Relaxed surfaces of Ba4TlInTa2O12 (P4/m)

Miller indices refer to the conventional cell with roughly a = 5.9 Å, c = 8.4 Å. A slab's termination, or an adsorbate's site, needn't be the most stable one. Unless it was free, the lattice is the bulk crystal's, which may come from another functional.

A (001) slab (8 Ba, 2 In, 24 O, 4 Ta and 2 Tl atoms), relaxed in r2SCAN with the first 20 atoms held:
40
Lattice="5.9025 0 0 0 5.9025 0 0 0 30.5847" pbc="T T F"
Ta 0 0 12.099
O 4.44 1.364 12.099
O 1.364 1.463 12.099
In 2.951 2.951 12.099
O 4.539 4.44 12.099
O 1.463 4.539 12.099
O 0 0 14.068
Ba 2.951 0 14.173
Ba 0 2.951 14.173
O 2.951 2.951 14.287
Tl 0 0 16.298
O 1.749 1.382 16.298
O 4.52 1.749 16.298
Ta 2.951 2.951 16.298
O 1.382 4.154 16.298
O 4.154 4.52 16.298
O 2.951 2.951 18.308
Ba 2.951 0 18.423
Ba 0 2.951 18.423
O 0 0 18.527
Tl 0 0 7.835
O 1.582 1.567 7.936
O 4.335 1.582 7.936
O 1.567 4.32 7.936
O 4.32 4.335 7.936
Ta 2.951 2.951 8.075
O 2.951 2.951 9.945
Ba 2.951 0 9.951
Ba 0 2.951 9.951
O 0 0 10.118
Ta 0 0 20.53
O 4.442 1.357 20.502
O 1.357 1.46 20.502
In 2.951 2.951 20.53
O 4.546 4.442 20.502
O 1.46 4.546 20.502
Ba 2.951 0 22.424
Ba 0 2.951 22.424
O 0 0 22.488
O 2.951 2.951 22.645

A (100) slab (8 Ba, 2 In, 24 O, 4 Ta and 2 Tl atoms), relaxed in r2SCAN with the first 16 atoms held:
40
Lattice="5.9025 0 0 0 8.3976 0 0 0 27.5246" pbc="T T F"
Tl 0 0 12.34
Ba 2.951 2.125 12.34
O 0 2.23 12.34
Ta 0 4.199 12.34
O 0 6.168 12.34
Ba 2.951 6.273 12.34
O 4.154 0 13.722
O 1.463 4.199 13.704
O 4.539 4.199 13.803
O 1.382 0 14.088
Ta 2.951 0 15.291
O 2.951 2.011 15.291
Ba 0 2.125 15.291
In 2.951 4.199 15.291
Ba 0 6.273 15.291
O 2.951 6.387 15.291
O 4.709 4.199 8.241
O 1.353 0 8.34
Ba 5.849 2.165 9.23
Ba 5.849 6.232 9.23
In 3.096 4.199 9.448
Ta 2.756 0 9.535
O 2.963 1.969 9.469
O 2.963 6.429 9.469
O 4.663 0 10.347
O 1.319 4.199 10.744
O 4.365 4.199 11.141
O 1.862 0 11.156
O 4.506 0 16.445
O 1.23 4.199 16.505
O 1.7 0 16.977
O 4.312 4.199 17.01
Ta 0.287 4.199 18.1
Tl 5.872 0 18.311
Ba 3.101 2.068 18.308
O 5.814 2.321 18.256
O 5.814 6.077 18.256
Ba 3.101 6.33 18.308
O 1.751 4.199 19.225
O 4.175 0 19.439
